Relaxed structures: P-3m1 SnS2(0001) on P21/m PbTi3O7(001)

2 cells of SnS2(0001) on 1 of PbTi3O7(001), with [11-20] along [010]; the film is strained by +3.9% and +3.8% in the plane and −3.4% along its normal. The learned potential PET-MAD placed the film on the substrate, for up to three pairs of terminations. DFT then relaxed up to 6 Å on each side of the interface, with the rest of the substrate held and the rest of the film rigid, and the same atoms of each slab alone.

The strained slab of P-3m1 SnS2(0001) alone (16 S and 8 Sn atoms), relaxed in r2SCAN+rVV10:
24
Lattice="3.8079 0 0 0 6.5848 0 0 0 33.6" pbc="T T F"
S 0.956 1.236 6.788
S 2.859 4.527 6.792
Sn 2.859 0.137 8.202
Sn 0.954 3.429 8.204
S 2.854 2.332 9.617
S 0.951 5.624 9.619
S 0.958 1.231 12.523
S 2.861 4.523 12.523
Sn 2.861 0.134 13.936
Sn 0.958 3.426 13.936
S 2.861 2.329 15.349
S 0.958 5.621 15.349
S 0.958 1.231 18.247
S 2.861 4.523 18.247
Sn 2.861 0.134 19.66
Sn 0.958 3.426 19.66
S 2.861 2.329 21.073
S 0.958 5.621 21.073
S 0.957 1.228 23.984
S 2.861 4.52 23.984
Sn 2.861 0.131 25.4
Sn 0.957 3.424 25.4
S 2.859 2.325 26.812
S 0.955 5.617 26.812

The interface (28 O, 4 Pb, 16 S, 8 Sn and 12 Ti atoms), relaxed in r2SCAN+rVV10:
68
Lattice="3.8079 0 0 0 6.5848 0 0 0 56" pbc="T T F"
O 0.955 0.889 6.591
O 0.955 3.872 7.07
Ti 0.956 5.826 7.318
O 2.858 5.766 7.611
Ti 0.956 2.302 7.868
O 2.858 1.983 8.45
O 0.954 6.561 9.077
Ti 2.859 6.417 9.487
O 0.954 2.863 9.868
O 2.86 4.82 10.2
Ti 2.854 2.895 10.334
O 2.855 0.94 10.997
O 2.856 3.151 12.157
Pb 0.952 4.875 12.408
Ti 2.856 1.275 12.939
O 0.952 1.482 13.226
O 2.856 6.071 13.427
O 0.952 4.048 14.596
O 2.856 2.053 14.797
Ti 0.952 2.26 15.084
Pb 2.856 5.244 15.615
O 0.952 0.384 15.866
O 0.952 2.64 17.04
Ti 0.952 0.667 17.664
O 0.952 5.335 17.952
O 2.856 0.746 18.068
Ti 0.952 3.701 18.632
O 2.856 3.442 19.094
O 0.952 1.618 19.542
Ti 2.856 1.359 20.004
O 0.952 4.314 20.568
O 2.856 6.31 20.684
Ti 2.856 4.393 20.972
O 2.856 2.405 21.598
O 2.856 4.65 22.772
Pb 0.952 6.281 23.358
Ti 2.856 2.765 23.494
O 0.952 2.986 23.774
O 2.856 1.022 24.192
O 2.856 3.557 25.293
Ti 0.952 3.717 25.586
O 0.952 5.569 25.634
Pb 2.856 0.797 26.506
O 0.952 2.33 26.764
S 0.955 0.074 29.37
S 2.859 3.379 29.36
Sn 2.859 1.183 30.799
Sn 0.955 4.459 30.776
S 0.955 2.268 32.207
S 2.859 5.564 32.197
S 0.953 0.083 35.133
S 2.857 3.376 35.133
Sn 2.857 1.181 36.546
Sn 0.953 4.473 36.546
S 0.953 2.278 37.959
S 2.857 5.571 37.959
S 0.953 0.083 40.856
S 2.857 3.376 40.856
Sn 2.857 1.181 42.27
Sn 0.953 4.473 42.27
S 0.953 2.278 43.683
S 2.857 5.571 43.683
S 0.952 0.087 46.594
S 2.856 3.379 46.594
Sn 2.856 1.183 48.01
Sn 0.952 4.475 48.01
S 0.951 2.282 49.422
S 2.855 5.574 49.422
